Relaxed surfaces of SnGaTaO6 (P42nm)

Miller indices refer to the conventional cell with roughly a = 4.7 Å, c = 9.2 Å. A slab's termination, or an adsorbate's site, needn't be the most stable one. Unless it was free, the lattice is the bulk crystal's, which may come from another functional.

A (100) slab (4 Ga, 24 O, 4 Sn and 4 Ta atoms), relaxed in r2SCAN:
36
Lattice="4.6794 0 0 0 9.2412 0 0 0 23.7887" pbc="T T F"
O 0.616 1.584 7.345
O 0.659 7.609 7.348
O 0.769 4.619 7.439
Sn 0.053 0.021 8.384
Ga 0.172 3.049 8.388
Ta 0.22 6.101 8.38
O 3.7 4.594 9.144
O 3.64 7.676 9.186
O 3.675 1.577 9.301
O 1.441 6.182 9.788
O 1.435 0.009 9.887
O 1.407 3.013 9.861
Ta 2.396 1.521 10.744
Sn 2.449 4.596 10.721
Ga 2.444 7.707 10.703
O 3.315 0.008 11.63
O 3.348 6.205 11.57
O 3.361 2.999 11.675
O 1.021 7.62 12.113
O 1.009 1.584 12.218
O 0.976 4.628 12.158
Ta 0.056 6.142 13.044
Ga 0.104 3.087 13.085
Sn 0.109 9.217 13.068
O 3.775 4.629 13.901
O 3.746 7.633 13.928
O 3.781 1.561 14
O 1.336 6.198 14.488
O 1.3 3.055 14.603
O 1.36 9.215 14.644
Ta 2.56 1.481 15.409
Sn 2.393 4.641 15.405
Ga 2.511 7.669 15.4
O 3.109 9.24 16.349
O 2.999 2.988 16.441
O 2.956 6.205 16.444

A (100) slab with H added as an adsorbate (8 Ga, 1 H, 48 O, 8 Sn and 8 Ta atoms), relaxed in r2SCAN with the first 42 atoms held:
73
Lattice="-9.3589 0 0 -4.6794 -9.2412 0 0 0 23.7887" pbc="T T F"
O -8.743 -7.657 6.095
O -4.064 -7.657 6.095
O -8.7 -1.632 6.098
O -4.02 -1.632 6.098
O -8.59 -4.622 6.189
O -3.911 -4.622 6.189
Sn -13.985 -9.22 7.134
Sn -9.306 -9.22 7.134
Ga -9.187 -6.192 7.138
Ga -4.508 -6.192 7.138
Ta -9.139 -3.14 7.13
Ta -4.459 -3.14 7.13
O -10.338 -4.647 7.894
O -5.659 -4.647 7.894
O -5.719 -1.566 7.936
O -1.039 -1.566 7.936
O -10.363 -7.664 8.051
O -5.684 -7.664 8.051
O -7.917 -3.06 8.538
O -3.238 -3.06 8.538
O -12.603 -9.232 8.637
O -7.924 -9.232 8.637
O -7.952 -6.229 8.611
O -3.273 -6.229 8.611
Ta -11.642 -7.72 9.494
Ta -6.963 -7.72 9.494
Sn -11.589 -4.645 9.471
Sn -6.91 -4.645 9.471
Ga -6.915 -1.534 9.453
Ga -2.236 -1.534 9.453
O -10.69 -3.037 10.32
O -6.011 -3.037 10.32
O -10.723 -9.233 10.38
O -6.043 -9.233 10.38
O -10.678 -6.242 10.425
O -5.998 -6.242 10.425
O -8.383 -4.613 10.908
O -3.704 -4.613 10.908
O -8.338 -1.621 10.863
O -3.659 -1.621 10.863
O -13.03 -7.657 10.968
O -8.35 -7.657 10.968
Ga -9.271 -6.151 11.847
Ga -4.575 -6.173 11.826
Ta -9.328 -3.123 11.812
Ta -4.611 -3.087 11.801
Sn -9.229 -0.031 11.807
Sn -4.589 -0.017 11.797
O -10.246 -7.678 12.729
O -5.603 -7.691 12.727
O -10.302 -4.583 12.709
O -5.522 -4.612 12.69
O -5.614 -1.614 12.669
O -0.932 -1.59 12.66
O -8.018 -3.053 13.228
O -3.382 -6.353 13.326
O -3.305 -2.927 13.266
O -8.025 -9.214 13.37
O -8.054 -6.162 13.35
O -8.006 -0.073 13.399
Ga -2.243 -1.444 14.012
Ta -11.471 -7.772 14.143
Ta -6.804 -7.707 14.143
Ga -6.868 -1.565 14.141
Sn -2.419 -4.662 14.241
Sn -6.948 -4.58 14.153
O -6.294 -9.197 15.098
O -6.248 -0.037 15.088
O -10.952 -6.342 15.223
O -6.335 -6.225 15.193
O -6.443 -3.021 15.219
O -1.669 -2.811 15.192
H -10.563 -2.615 16.012

A (100) slab with H added as an adsorbate (8 Ga, 1 H, 48 O, 8 Sn and 8 Ta atoms, net moment 1 μB), relaxed in r2SCAN with the first 42 atoms held:
73
Lattice="-9.3589 0 0 -4.6794 -9.2412 0 0 0 23.7887" pbc="T T F"
O -8.743 -7.657 6.095
O -4.064 -7.657 6.095
O -8.7 -1.632 6.098
O -4.02 -1.632 6.098
O -8.59 -4.622 6.189
O -3.911 -4.622 6.189
Sn -13.985 -9.22 7.134
Sn -9.306 -9.22 7.134
Ga -9.187 -6.192 7.138
Ga -4.508 -6.192 7.138
Ta -9.139 -3.14 7.13
Ta -4.459 -3.14 7.13
O -10.338 -4.647 7.894
O -5.659 -4.647 7.894
O -5.719 -1.566 7.936
O -1.039 -1.566 7.936
O -10.363 -7.664 8.051
O -5.684 -7.664 8.051
O -7.917 -3.06 8.538
O -3.238 -3.06 8.538
O -12.603 -9.232 8.637
O -7.924 -9.232 8.637
O -7.952 -6.229 8.611
O -3.273 -6.229 8.611
Ta -11.642 -7.72 9.494
Ta -6.963 -7.72 9.494
Sn -11.589 -4.645 9.471
Sn -6.91 -4.645 9.471
Ga -6.915 -1.534 9.453
Ga -2.236 -1.534 9.453
O -10.69 -3.037 10.32
O -6.011 -3.037 10.32
O -10.723 -9.233 10.38
O -6.043 -9.233 10.38
O -10.678 -6.242 10.425
O -5.998 -6.242 10.425
O -8.383 -4.613 10.908
O -3.704 -4.613 10.908
O -8.338 -1.621 10.863
O -3.659 -1.621 10.863
O -13.03 -7.657 10.968
O -8.35 -7.657 10.968
Ga -9.274 -6.151 11.847
Ga -4.571 -6.172 11.828
Ta -9.331 -3.128 11.815
Ta -4.609 -3.086 11.803
Sn -9.225 -0.031 11.805
Sn -4.587 -0.018 11.794
O -10.241 -7.678 12.725
O -5.597 -7.691 12.735
O -10.313 -4.576 12.72
O -5.518 -4.611 12.694
O -5.612 -1.616 12.67
O -0.928 -1.588 12.651
O -8.012 -3.052 13.221
O -3.369 -6.346 13.322
O -8.054 -6.159 13.349
O -3.296 -2.927 13.261
O -8.019 -9.217 13.361
O -8.002 -0.07 13.398
Ga -2.23 -1.448 14.005
Ta -11.461 -7.765 14.142
Ta -6.809 -7.707 14.143
Ga -6.871 -1.562 14.139
Sn -6.951 -4.577 14.152
Sn -2.43 -4.656 14.265
O -6.319 -9.201 15.107
O -1.542 -2.82 15.136
O -6.244 -0.034 15.084
O -10.928 -6.339 15.212
O -6.344 -6.223 15.193
O -6.448 -3.018 15.218
H -1.36 -2.639 16.063

A (100) slab with H added as an adsorbate (8 Ga, 1 H, 48 O, 8 Sn and 8 Ta atoms, net moment 1 μB), relaxed in r2SCAN with the first 42 atoms held:
73
Lattice="-9.3589 0 0 -4.6794 -9.2412 0 0 0 23.7887" pbc="T T F"
O -8.743 -7.657 6.095
O -4.064 -7.657 6.095
O -8.7 -1.632 6.098
O -4.02 -1.632 6.098
O -8.59 -4.622 6.189
O -3.911 -4.622 6.189
Sn -13.985 -9.22 7.134
Sn -9.306 -9.22 7.134
Ga -9.187 -6.192 7.138
Ga -4.508 -6.192 7.138
Ta -9.139 -3.14 7.13
Ta -4.459 -3.14 7.13
O -10.338 -4.647 7.894
O -5.659 -4.647 7.894
O -5.719 -1.566 7.936
O -1.039 -1.566 7.936
O -10.363 -7.664 8.051
O -5.684 -7.664 8.051
O -7.917 -3.06 8.538
O -3.238 -3.06 8.538
O -12.603 -9.232 8.637
O -7.924 -9.232 8.637
O -7.952 -6.229 8.611
O -3.273 -6.229 8.611
Ta -11.642 -7.72 9.494
Ta -6.963 -7.72 9.494
Sn -11.589 -4.645 9.471
Sn -6.91 -4.645 9.471
Ga -6.915 -1.534 9.453
Ga -2.236 -1.534 9.453
O -10.69 -3.037 10.32
O -6.011 -3.037 10.32
O -10.723 -9.233 10.38
O -6.043 -9.233 10.38
O -10.678 -6.242 10.425
O -5.998 -6.242 10.425
O -8.383 -4.613 10.908
O -3.704 -4.613 10.908
O -8.338 -1.621 10.863
O -3.659 -1.621 10.863
O -13.03 -7.657 10.968
O -8.35 -7.657 10.968
Ga -9.273 -6.158 11.801
Ga -4.58 -6.141 11.837
Ta -9.271 -3.093 11.825
Ta -4.678 -3.135 11.819
Sn -9.251 -0.025 11.807
Sn -4.544 -0.041 11.794
O -10.256 -7.7 12.726
O -5.575 -7.661 12.719
O -10.215 -4.624 12.683
O -5.618 -4.576 12.722
O -5.595 -1.578 12.663
O -0.94 -1.598 12.676
O -3.335 -3.065 13.223
O -7.999 -2.933 13.247
O -8.057 -6.326 13.301
O -3.376 -6.16 13.345
O -12.701 -9.228 13.408
O -3.277 -0.079 13.404
Ta -6.902 -7.646 14.02
Ta -11.48 -7.719 14.13
Ga -2.253 -1.625 14.072
Ga -6.835 -1.487 14.12
Sn -11.624 -4.592 14.159
Sn -6.985 -4.483 14.425
O -10.936 -9.16 15.116
O -6.279 -6.413 15.228
O -11.026 -6.23 15.191
O -1.739 -3.012 15.194
O -6.246 -2.822 15.226
O -1.687 -0.069 15.165
H -1.161 -0.14 15.966

A (100) slab (8 Ga, 48 O, 8 Sn and 8 Ta atoms), relaxed in HSE06+D4 with the first 42 atoms held:
72
Lattice="-9.3589 0 0 -4.6794 -9.2412 0 0 0 23.7887" pbc="T T F"
O -8.743 -7.657 6.095
O -4.064 -7.657 6.095
O -8.7 -1.632 6.098
O -4.02 -1.632 6.098
O -8.59 -4.622 6.189
O -3.911 -4.622 6.189
Sn -13.985 -9.22 7.134
Sn -9.306 -9.22 7.134
Ga -9.187 -6.192 7.138
Ga -4.508 -6.192 7.138
Ta -9.139 -3.14 7.13
Ta -4.459 -3.14 7.13
O -10.338 -4.647 7.894
O -5.659 -4.647 7.894
O -5.719 -1.566 7.936
O -1.039 -1.566 7.936
O -10.363 -7.664 8.051
O -5.684 -7.664 8.051
O -7.917 -3.06 8.538
O -3.238 -3.06 8.538
O -12.603 -9.232 8.637
O -7.924 -9.232 8.637
O -7.952 -6.229 8.611
O -3.273 -6.229 8.611
Ta -11.642 -7.72 9.494
Ta -6.963 -7.72 9.494
Sn -11.589 -4.645 9.471
Sn -6.91 -4.645 9.471
Ga -6.915 -1.534 9.453
Ga -2.236 -1.534 9.453
O -10.69 -3.037 10.32
O -6.011 -3.037 10.32
O -10.723 -9.233 10.38
O -6.043 -9.233 10.38
O -10.678 -6.242 10.425
O -5.998 -6.242 10.425
O -8.383 -4.613 10.908
O -3.704 -4.613 10.908
O -8.338 -1.621 10.863
O -3.659 -1.621 10.863
O -13.03 -7.657 10.968
O -8.35 -7.657 10.968
Ga -9.253 -6.153 11.821
Ga -4.574 -6.153 11.821
Ta -9.298 -3.098 11.781
Ta -4.619 -3.098 11.781
Sn -9.249 -0.025 11.801
Sn -4.569 -0.025 11.801
O -10.262 -4.608 12.627
O -5.583 -4.608 12.627
O -10.256 -7.685 12.726
O -5.577 -7.685 12.726
O -5.604 -1.606 12.655
O -0.925 -1.606 12.655
O -8.025 -3.051 13.212
O -3.345 -3.051 13.212
O -8.057 -6.179 13.329
O -3.377 -6.179 13.329
O -7.995 -0.024 13.361
O -3.316 -0.024 13.361
Ta -11.483 -7.759 14.121
Ta -6.804 -7.759 14.121
Sn -11.639 -4.6 14.114
Sn -6.96 -4.6 14.114
Ga -6.842 -1.571 14.118
Ga -2.162 -1.571 14.118
O -10.936 -9.235 15.059
O -6.256 -9.235 15.059
O -11.04 -6.252 15.141
O -6.36 -6.252 15.141
O -6.409 -3.043 15.147
O -1.729 -3.043 15.147

A (100) slab with H added as an adsorbate (8 Ga, 1 H, 48 O, 8 Sn and 8 Ta atoms, net moment 1 μB), relaxed in HSE06+D4 with the first 42 atoms held:
73
Lattice="-9.3589 0 0 -4.6794 -9.2412 0 0 0 23.7887" pbc="T T F"
O -8.743 -7.657 6.095
O -4.064 -7.657 6.095
O -8.7 -1.632 6.098
O -4.02 -1.632 6.098
O -8.59 -4.622 6.189
O -3.911 -4.622 6.189
Sn -13.985 -9.22 7.134
Sn -9.306 -9.22 7.134
Ga -9.187 -6.192 7.138
Ga -4.508 -6.192 7.138
Ta -9.139 -3.14 7.13
Ta -4.459 -3.14 7.13
O -10.338 -4.647 7.894
O -5.659 -4.647 7.894
O -5.719 -1.566 7.936
O -1.039 -1.566 7.936
O -10.363 -7.664 8.051
O -5.684 -7.664 8.051
O -7.917 -3.06 8.538
O -3.238 -3.06 8.538
O -12.603 -9.232 8.637
O -7.924 -9.232 8.637
O -7.952 -6.229 8.611
O -3.273 -6.229 8.611
Ta -11.642 -7.72 9.494
Ta -6.963 -7.72 9.494
Sn -11.589 -4.645 9.471
Sn -6.91 -4.645 9.471
Ga -6.915 -1.534 9.453
Ga -2.236 -1.534 9.453
O -10.69 -3.037 10.32
O -6.011 -3.037 10.32
O -10.723 -9.233 10.38
O -6.043 -9.233 10.38
O -10.678 -6.242 10.425
O -5.998 -6.242 10.425
O -8.383 -4.613 10.908
O -3.704 -4.613 10.908
O -8.338 -1.621 10.863
O -3.659 -1.621 10.863
O -13.03 -7.657 10.968
O -8.35 -7.657 10.968
Ga -9.271 -6.151 11.833
Ga -4.569 -6.171 11.815
Ta -9.326 -3.124 11.801
Ta -4.604 -3.085 11.791
Sn -9.224 -0.032 11.789
Sn -4.586 -0.018 11.778
O -0.92 -1.587 12.633
O -10.239 -7.684 12.705
O -5.595 -7.695 12.715
O -10.307 -4.573 12.699
O -5.516 -4.608 12.673
O -5.603 -1.614 12.65
O -8.012 -3.061 13.195
O -3.297 -2.929 13.234
O -8.013 -9.214 13.329
O -3.367 -6.345 13.302
O -8.05 -6.154 13.327
O -7.997 -0.069 13.366
Ga -2.232 -1.443 13.973
Ta -11.466 -7.767 14.11
Ta -6.811 -7.704 14.109
Sn -6.944 -4.579 14.113
Ga -6.863 -1.561 14.109
Sn -2.414 -4.661 14.222
O -6.25 -0.029 15.05
O -6.323 -9.19 15.07
O -6.345 -6.219 15.148
O -1.565 -2.814 15.109
O -10.929 -6.345 15.171
O -6.462 -3.025 15.177
H -1.349 -2.637 16.027
